Relaxed surfaces of Ca6TiO8 (Fm-3m)

Miller indices refer to the conventional cell with roughly a = 9.5 Å. A slab's termination, or an adsorbate's site, needn't be the most stable one. Unless it was free, the lattice is the bulk crystal's, which may come from another functional.

A (111) slab (24 Ca, 32 O and 4 Ti atoms), relaxed in r2SCAN:
60
Lattice="6.6581 0 0 0 11.5321 0 0 0 25.8926" pbc="T T F"
Ca 5.239 4.672 7.816
Ca 3.214 7.732 7.776
Ca 4.968 10.749 7.768
O 3.542 5.83 8.705
O 4.819 8.785 8.748
O 6.506 11.462 8.943
O 6.616 5.54 9.139
O 1.932 8.664 9.128
O 3.388 11.253 9.099
O 1.412 3.085 9.214
O 5.169 3.084 9.156
Ca 1.614 0.963 9.927
Ca 0.039 9.561 10.111
Ca 3.293 3.875 10.246
Ca 1.644 6.629 10.239
Ca 5.018 1.037 10.271
Ti 0.092 3.783 10.25
Ca 5.019 6.705 10.307
Ti 3.258 9.677 10.295
O 1.9 10.415 11.324
O 4.729 10.371 11.345
O 6.635 2.217 11.397
O 3.363 7.989 11.365
O 1.404 4.684 11.45
O 5.157 4.738 11.48
O 3.294 1.928 11.558
O 0.025 7.688 11.6
Ca 3.278 0.05 12.914
Ca 1.616 2.804 12.94
Ca 5.015 8.696 12.935
Ca 4.945 2.962 12.953
Ca 6.607 5.716 12.979
Ca 1.686 8.602 12.957
O 6.623 3.838 14.334
O 3.354 9.61 14.293
O 1.828 1.028 14.413
O 4.733 1.082 14.442
O 3.306 3.549 14.496
O 1.4 6.927 14.547
O 0.034 9.309 14.527
O 5.229 6.883 14.569
Ca 6.622 1.891 15.646
Ti 3.421 1.983 15.642
Ca 1.689 4.729 15.622
Ti 6.587 7.621 15.598
Ca 1.69 10.593 15.585
Ca 4.973 10.669 15.654
Ca 3.368 7.738 15.781
Ca 4.943 4.803 15.966
O 1.84 2.682 16.737
O 4.741 2.681 16.679
O 3.287 0.226 16.754
O 0.059 6.045 16.794
O 5.261 8.634 16.765
O 3.177 5.836 16.95
O 1.49 8.513 17.145
O 0.213 11.468 17.187
Ca 1.91 1.094 18.077
Ca 1.639 6.549 18.125
Ca 6.543 9.566 18.117
